Relaxed structures from a DFT study of Ta(CH3OH)(CH3O)2N adsorbed on N-terminated ε-TaN(10-11)

They can include metastable forms and reference structures, such as a clean host or a free molecule. Learned potentials proposed many of the starting structures, and made any amorphous part.

A slab (C3H10N49O3Ta49), relaxed in rev-vdW-DF2 with the first 56 atoms held:
114
Lattice="10.7408 0 0 0 10.4199 0 0 0 27.5" pbc="T T F"
N 3.712 1.023 6
N 9.083 3.628 6
N 3.712 6.233 6
N 9.083 8.838 6
Ta 5.541 0 6.553
Ta 0.17 2.605 6.553
Ta 5.541 5.21 6.553
Ta 0.17 7.815 6.553
Ta 2.224 0 6.961
N 7.594 0.559 6.961
Ta 7.594 2.605 6.961
N 2.224 3.164 6.961
Ta 2.224 5.21 6.961
N 7.594 5.769 6.961
Ta 7.594 7.815 6.961
N 2.224 8.374 6.961
Ta 9.648 0 7.369
Ta 4.277 2.605 7.369
Ta 9.648 5.21 7.369
Ta 4.277 7.815 7.369
N 0.735 1.023 7.922
N 6.106 3.628 7.922
N 0.735 6.233 7.922
N 6.106 8.838 7.922
N 5.292 1.023 8.447
N 10.662 3.628 8.447
N 5.292 6.233 8.447
N 10.662 8.838 8.447
Ta 7.12 0 9
Ta 1.75 2.605 9
Ta 7.12 5.21 9
Ta 1.75 7.815 9
Ta 3.803 0 9.408
N 9.174 0.559 9.408
Ta 9.174 2.605 9.408
N 3.803 3.164 9.408
Ta 3.803 5.21 9.408
N 9.174 5.769 9.408
Ta 9.174 7.815 9.408
N 3.803 8.374 9.408
Ta 0.486 0 9.816
Ta 5.857 2.605 9.816
Ta 0.486 5.21 9.816
Ta 5.857 7.815 9.816
N 2.315 1.023 10.369
N 7.685 3.628 10.369
N 2.315 6.233 10.369
N 7.685 8.838 10.369
N 6.872 1.023 10.894
N 1.501 3.628 10.894
N 6.872 6.233 10.894
N 1.501 8.838 10.894
Ta 8.7 0 11.447
Ta 3.33 2.605 11.447
Ta 8.7 5.21 11.447
Ta 3.33 7.815 11.447
N 0.007 5.771 11.844
Ta 5.398 10.398 11.848
N 0.017 0.552 11.855
Ta 0.024 2.592 11.855
N 5.376 3.158 11.851
Ta 5.383 5.201 11.86
Ta 0.017 7.811 11.864
N 5.391 8.357 11.867
Ta 2.079 0.005 12.257
Ta 7.428 2.597 12.267
Ta 2.063 5.199 12.288
Ta 7.451 7.829 12.28
N 3.918 1.018 12.786
N 9.259 3.612 12.786
N 3.889 6.229 12.819
N 9.27 8.85 12.81
N 8.419 1.01 13.332
N 3.059 8.823 13.311
N 3.057 3.602 13.362
N 8.388 6.207 13.357
Ta 10.345 0.032 13.927
Ta 4.973 2.602 13.932
Ta 10.256 5.206 13.882
Ta 4.994 7.815 13.943
Ta 6.825 5.165 14.249
Ta 1.524 7.857 14.23
N 1.655 0.576 14.316
Ta 1.522 2.572 14.272
N 7.006 3.156 14.34
N 1.582 5.786 14.348
N 7.02 8.412 14.332
Ta 6.878 10.419 14.276
Ta 3.736 0.024 14.591
Ta 9.102 2.615 14.594
Ta 3.702 5.195 14.711
Ta 9.121 7.797 14.676
N 0.067 8.855 15.149
N 5.381 0.963 15.17
N 5.388 6.171 15.164
N 0.033 3.612 15.265
N 9.922 6.244 15.712
Ta 0.802 5.226 16.313
O 2.938 5.322 16.661
H 0.576 7.964 16.723
O 1.068 7.278 17.27
H 3.074 7.875 17.439
H 10.328 2.489 17.803
H 3.877 3.819 17.757
C 3.659 4.898 17.824
H 4.606 5.458 17.877
O 0.455 4.358 17.979
C 2.14 7.895 18.02
H 1.859 8.933 18.245
C 10.574 3.246 18.572
H 3.054 5.087 18.722
H 2.258 7.336 18.955
H 9.645 3.558 19.078
H 0.505 2.786 19.316

A slab (C3H10N49O3Ta49), relaxed in rev-vdW-DF2 with the first 56 atoms held:
114
Lattice="10.7408 0 0 0 10.4199 0 0 0 27.5" pbc="T T F"
N 3.712 1.023 6
N 9.083 3.628 6
N 3.712 6.233 6
N 9.083 8.838 6
Ta 5.541 0 6.553
Ta 0.17 2.605 6.553
Ta 5.541 5.21 6.553
Ta 0.17 7.815 6.553
Ta 2.224 0 6.961
N 7.594 0.559 6.961
Ta 7.594 2.605 6.961
N 2.224 3.164 6.961
Ta 2.224 5.21 6.961
N 7.594 5.769 6.961
Ta 7.594 7.815 6.961
N 2.224 8.374 6.961
Ta 9.648 0 7.369
Ta 4.277 2.605 7.369
Ta 9.648 5.21 7.369
Ta 4.277 7.815 7.369
N 0.735 1.023 7.922
N 6.106 3.628 7.922
N 0.735 6.233 7.922
N 6.106 8.838 7.922
N 5.292 1.023 8.447
N 10.662 3.628 8.447
N 5.292 6.233 8.447
N 10.662 8.838 8.447
Ta 7.12 0 9
Ta 1.75 2.605 9
Ta 7.12 5.21 9
Ta 1.75 7.815 9
Ta 3.803 0 9.408
N 9.174 0.559 9.408
Ta 9.174 2.605 9.408
N 3.803 3.164 9.408
Ta 3.803 5.21 9.408
N 9.174 5.769 9.408
Ta 9.174 7.815 9.408
N 3.803 8.374 9.408
Ta 0.486 0 9.816
Ta 5.857 2.605 9.816
Ta 0.486 5.21 9.816
Ta 5.857 7.815 9.816
N 2.315 1.023 10.369
N 7.685 3.628 10.369
N 2.315 6.233 10.369
N 7.685 8.838 10.369
N 6.872 1.023 10.894
N 1.501 3.628 10.894
N 6.872 6.233 10.894
N 1.501 8.838 10.894
Ta 8.7 0 11.447
Ta 3.33 2.605 11.447
Ta 8.7 5.21 11.447
Ta 3.33 7.815 11.447
N 0.006 0.562 11.841
Ta 5.398 5.187 11.849
N 5.378 8.368 11.849
Ta 0.013 2.603 11.861
N 5.391 3.146 11.867
N 0.019 5.764 11.854
Ta 0.025 7.803 11.857
Ta 5.383 10.412 11.86
Ta 7.452 2.619 12.28
Ta 2.08 5.215 12.26
Ta 7.429 7.806 12.268
Ta 2.066 10.405 12.281
N 3.888 1.016 12.823
N 9.269 3.644 12.808
N 3.92 6.227 12.787
N 9.258 8.821 12.786
N 3.056 3.609 13.318
N 8.423 6.22 13.337
N 8.386 0.994 13.353
N 3.062 8.812 13.359
Ta 4.996 2.604 13.944
Ta 10.353 5.242 13.928
Ta 4.978 7.811 13.929
Ta 10.259 10.413 13.879
Ta 1.511 2.638 14.233
N 1.567 0.576 14.308
N 7.021 3.204 14.331
Ta 6.876 5.21 14.275
N 1.661 5.793 14.321
Ta 1.528 7.795 14.277
N 7.007 8.369 14.342
Ta 6.82 10.379 14.251
Ta 3.735 5.236 14.596
Ta 9.106 7.827 14.596
Ta 9.128 2.59 14.669
Ta 3.677 10.408 14.718
N 0.067 3.644 15.148
N 5.382 0.962 15.16
N 5.379 6.175 15.17
N 0.037 8.826 15.266
N 9.958 1.042 15.688
Ta 0.846 0.02 16.307
O 2.94 0.241 16.656
H 0.647 2.66 16.936
H 3.683 1.934 17.623
O 0.922 1.973 17.603
H 10.384 7.676 17.716
H 4.631 0.426 17.827
C 3.618 0.845 17.769
O 0.466 9.56 17.971
H 9.735 1.888 18.432
C 10.666 8.385 18.518
H 3.061 0.62 18.69
C 0.033 2.084 18.739
H 9.769 8.623 19.114
H 0.121 3.091 19.168
H 0.664 7.894 19.173
H 0.35 1.331 19.467

A slab (C3H10N49O3Ta49), relaxed in rev-vdW-DF2 with the first 56 atoms held:
114
Lattice="10.7408 0 0 0 10.4199 0 0 0 27.5" pbc="T T F"
N 3.712 1.023 6
N 9.083 3.628 6
N 3.712 6.233 6
N 9.083 8.838 6
Ta 5.541 0 6.553
Ta 0.17 2.605 6.553
Ta 5.541 5.21 6.553
Ta 0.17 7.815 6.553
Ta 2.224 0 6.961
N 7.594 0.559 6.961
Ta 7.594 2.605 6.961
N 2.224 3.164 6.961
Ta 2.224 5.21 6.961
N 7.594 5.769 6.961
Ta 7.594 7.815 6.961
N 2.224 8.374 6.961
Ta 9.648 0 7.369
Ta 4.277 2.605 7.369
Ta 9.648 5.21 7.369
Ta 4.277 7.815 7.369
N 0.735 1.023 7.922
N 6.106 3.628 7.922
N 0.735 6.233 7.922
N 6.106 8.838 7.922
N 5.292 1.023 8.447
N 10.662 3.628 8.447
N 5.292 6.233 8.447
N 10.662 8.838 8.447
Ta 7.12 0 9
Ta 1.75 2.605 9
Ta 7.12 5.21 9
Ta 1.75 7.815 9
Ta 3.803 0 9.408
N 9.174 0.559 9.408
Ta 9.174 2.605 9.408
N 3.803 3.164 9.408
Ta 3.803 5.21 9.408
N 9.174 5.769 9.408
Ta 9.174 7.815 9.408
N 3.803 8.374 9.408
Ta 0.486 0 9.816
Ta 5.857 2.605 9.816
Ta 0.486 5.21 9.816
Ta 5.857 7.815 9.816
N 2.315 1.023 10.369
N 7.685 3.628 10.369
N 2.315 6.233 10.369
N 7.685 8.838 10.369
N 6.872 1.023 10.894
N 1.501 3.628 10.894
N 6.872 6.233 10.894
N 1.501 8.838 10.894
Ta 8.7 0 11.447
Ta 3.33 2.605 11.447
Ta 8.7 5.21 11.447
Ta 3.33 7.815 11.447
N 5.377 3.166 11.844
Ta 0.027 7.793 11.848
N 0.005 0.553 11.851
Ta 0.012 2.596 11.86
Ta 5.387 5.207 11.864
N 0.02 5.752 11.867
N 5.387 8.367 11.855
Ta 5.394 10.407 11.855
Ta 7.434 2.594 12.288
Ta 2.08 5.224 12.28
Ta 7.449 7.82 12.257
Ta 2.058 10.412 12.267
N 3.889 1.007 12.786
N 9.259 3.624 12.819
N 3.9 6.245 12.81
N 9.289 8.832 12.786
N 8.43 6.218 13.311
N 3.049 8.825 13.332
N 8.428 0.997 13.362
N 3.018 3.602 13.357
Ta 4.885 2.601 13.882
Ta 10.365 5.21 13.943
Ta 4.975 7.847 13.927
Ta 10.343 10.417 13.932
Ta 1.455 2.56 14.248
Ta 6.895 5.252 14.229
N 1.636 0.551 14.341
N 6.953 3.181 14.347
N 1.649 5.807 14.332
Ta 1.507 7.814 14.276
N 7.026 8.391 14.316
Ta 6.893 10.387 14.272
Ta 3.732 0.011 14.594
Ta 9.106 7.839 14.591
Ta 9.072 2.59 14.711
Ta 3.751 5.192 14.676
N 5.437 6.25 15.149
N 0.018 3.566 15.164
N 0.011 8.778 15.17
N 5.403 1.007 15.265
N 4.551 3.639 15.712
Ta 6.173 2.621 16.313
O 8.309 2.718 16.661
H 5.946 5.359 16.724
O 6.438 4.673 17.272
H 8.443 5.275 17.433
H 9.256 1.218 17.754
C 9.031 2.295 17.824
H 4.954 10.306 17.809
H 9.974 2.861 17.878
O 5.826 1.754 17.979
C 7.511 5.29 18.018
H 7.229 6.325 18.251
C 5.207 0.642 18.576
H 8.424 2.478 18.722
H 7.636 4.726 18.95
H 4.283 0.955 19.088
H 5.883 0.181 19.315

A slab (C3H10N49O3Ta49), relaxed in rev-vdW-DF2 with the first 56 atoms held:
114
Lattice="10.7408 0 0 0 10.4199 0 0 0 27.5" pbc="T T F"
N 3.712 1.023 6
N 9.083 3.628 6
N 3.712 6.233 6
N 9.083 8.838 6
Ta 5.541 0 6.553
Ta 0.17 2.605 6.553
Ta 5.541 5.21 6.553
Ta 0.17 7.815 6.553
Ta 2.224 0 6.961
N 7.594 0.559 6.961
Ta 7.594 2.605 6.961
N 2.224 3.164 6.961
Ta 2.224 5.21 6.961
N 7.594 5.769 6.961
Ta 7.594 7.815 6.961
N 2.224 8.374 6.961
Ta 9.648 0 7.369
Ta 4.277 2.605 7.369
Ta 9.648 5.21 7.369
Ta 4.277 7.815 7.369
N 0.735 1.023 7.922
N 6.106 3.628 7.922
N 0.735 6.233 7.922
N 6.106 8.838 7.922
N 5.292 1.023 8.447
N 10.662 3.628 8.447
N 5.292 6.233 8.447
N 10.662 8.838 8.447
Ta 7.12 0 9
Ta 1.75 2.605 9
Ta 7.12 5.21 9
Ta 1.75 7.815 9
Ta 3.803 0 9.408
N 9.174 0.559 9.408
Ta 9.174 2.605 9.408
N 3.803 3.164 9.408
Ta 3.803 5.21 9.408
N 9.174 5.769 9.408
Ta 9.174 7.815 9.408
N 3.803 8.374 9.408
Ta 0.486 0 9.816
Ta 5.857 2.605 9.816
Ta 0.486 5.21 9.816
Ta 5.857 7.815 9.816
N 2.315 1.023 10.369
N 7.685 3.628 10.369
N 2.315 6.233 10.369
N 7.685 8.838 10.369
N 6.872 1.023 10.894
N 1.501 3.628 10.894
N 6.872 6.233 10.894
N 1.501 8.838 10.894
Ta 8.7 0 11.447
Ta 3.33 2.605 11.447
Ta 8.7 5.21 11.447
Ta 3.33 7.815 11.447
N 5.377 3.166 11.844
Ta 0.027 7.793 11.848
N 0.005 0.553 11.851
Ta 0.012 2.596 11.86
Ta 5.387 5.207 11.864
N 0.02 5.752 11.867
N 5.387 8.367 11.855
Ta 5.394 10.407 11.855
Ta 7.434 2.594 12.288
Ta 2.08 5.224 12.28
Ta 7.449 7.82 12.257
Ta 2.058 10.412 12.267
N 3.889 1.007 12.785
N 9.259 3.624 12.819
N 3.9 6.245 12.81
N 9.289 8.832 12.786
N 8.43 6.218 13.312
N 3.049 8.825 13.332
N 8.428 0.997 13.361
N 3.018 3.602 13.357
Ta 4.885 2.601 13.881
Ta 10.365 5.21 13.943
Ta 4.975 7.847 13.927
Ta 10.343 10.417 13.932
Ta 1.455 2.56 14.248
Ta 6.895 5.252 14.23
N 1.636 0.551 14.34
N 6.953 3.18 14.347
N 1.649 5.807 14.332
Ta 1.507 7.813 14.276
N 7.026 8.391 14.316
Ta 6.893 10.387 14.272
Ta 3.732 0.01 14.594
Ta 9.106 7.839 14.591
Ta 9.071 2.589 14.711
Ta 3.752 5.192 14.676
N 5.437 6.25 15.149
N 0.018 3.566 15.163
N 0.011 8.778 15.17
N 5.402 1.007 15.265
N 4.553 3.639 15.712
Ta 6.175 2.62 16.313
O 8.31 2.72 16.661
H 5.947 5.358 16.726
O 6.44 4.671 17.272
H 8.447 5.267 17.435
H 9.232 1.2 17.751
C 9.029 2.282 17.821
H 4.967 10.299 17.813
H 9.983 2.829 17.872
O 5.83 1.751 17.978
C 7.514 5.289 18.018
H 7.235 6.327 18.243
C 5.218 0.637 18.578
H 8.43 2.477 18.722
H 7.635 4.73 18.953
H 4.294 0.946 19.093
H 5.898 0.18 19.315

A slab (C3H10N49O3Ta49), relaxed in rev-vdW-DF2 with the first 56 atoms held:
114
Lattice="10.7408 0 0 0 10.4199 0 0 0 27.5" pbc="T T F"
N 3.712 1.023 6
N 9.083 3.628 6
N 3.712 6.233 6
N 9.083 8.838 6
Ta 5.541 0 6.553
Ta 0.17 2.605 6.553
Ta 5.541 5.21 6.553
Ta 0.17 7.815 6.553
Ta 2.224 0 6.961
N 7.594 0.559 6.961
Ta 7.594 2.605 6.961
N 2.224 3.164 6.961
Ta 2.224 5.21 6.961
N 7.594 5.769 6.961
Ta 7.594 7.815 6.961
N 2.224 8.374 6.961
Ta 9.648 0 7.369
Ta 4.277 2.605 7.369
Ta 9.648 5.21 7.369
Ta 4.277 7.815 7.369
N 0.735 1.023 7.922
N 6.106 3.628 7.922
N 0.735 6.233 7.922
N 6.106 8.838 7.922
N 5.292 1.023 8.447
N 10.662 3.628 8.447
N 5.292 6.233 8.447
N 10.662 8.838 8.447
Ta 7.12 0 9
Ta 1.75 2.605 9
Ta 7.12 5.21 9
Ta 1.75 7.815 9
Ta 3.803 0 9.408
N 9.174 0.559 9.408
Ta 9.174 2.605 9.408
N 3.803 3.164 9.408
Ta 3.803 5.21 9.408
N 9.174 5.769 9.408
Ta 9.174 7.815 9.408
N 3.803 8.374 9.408
Ta 0.486 0 9.816
Ta 5.857 2.605 9.816
Ta 0.486 5.21 9.816
Ta 5.857 7.815 9.816
N 2.315 1.023 10.369
N 7.685 3.628 10.369
N 2.315 6.233 10.369
N 7.685 8.838 10.369
N 6.872 1.023 10.894
N 1.501 3.628 10.894
N 6.872 6.233 10.894
N 1.501 8.838 10.894
Ta 8.7 0 11.447
Ta 3.33 2.605 11.447
Ta 8.7 5.21 11.447
Ta 3.33 7.815 11.447
N 5.377 3.164 11.85
Ta 0.024 7.799 11.848
N 0.01 0.553 11.851
Ta 0.013 2.596 11.857
Ta 5.388 5.203 11.859
N 0.017 5.758 11.863
N 5.382 8.37 11.856
Ta 5.39 10.413 11.861
Ta 7.422 2.603 12.286
Ta 2.072 5.219 12.269
Ta 7.442 7.815 12.259
Ta 2.073 10.417 12.265
N 3.908 1.025 12.817
N 9.261 3.632 12.804
N 3.898 6.237 12.801
N 9.278 8.831 12.785
N 8.408 0.987 13.342
N 8.426 6.222 13.316
N 3.049 8.824 13.348
N 3.023 3.6 13.352
Ta 10.33 0.007 13.922
Ta 4.934 2.626 13.91
Ta 10.348 5.228 13.938
Ta 4.967 7.812 13.932
N 1.602 0.572 14.281
Ta 1.476 2.575 14.25
Ta 6.89 5.237 14.252
N 1.627 5.808 14.326
Ta 1.497 7.819 14.267
N 7.008 8.384 14.317
Ta 6.885 10.38 14.27
N 6.972 3.208 14.366
Ta 9.129 2.611 14.596
Ta 9.1 7.843 14.594
Ta 3.669 5.223 14.669
Ta 3.663 10.412 14.659
N 5.402 6.183 15.14
N 0.008 3.573 15.172
N 0.005 8.795 15.164
N 5.462 0.992 15.309
N 4.105 3.576 15.826
H 6.965 2.697 16.193
O 3.242 0.418 16.709
Ta 4.548 2.011 16.769
H 1.173 0.315 16.958
O 6.576 2.65 17.135
H 6.393 4.743 17.294
C 2.095 0.062 17.501
H 2.119 9.397 17.678
C 6.857 3.899 17.827
H 7.947 4.029 17.881
H 2.143 0.612 18.453
O 4.301 2.193 18.682
H 6.43 3.812 18.831
H 5.79 1.677 20.036
C 4.694 1.806 19.972
H 4.223 0.848 20.254
H 4.388 2.571 20.705
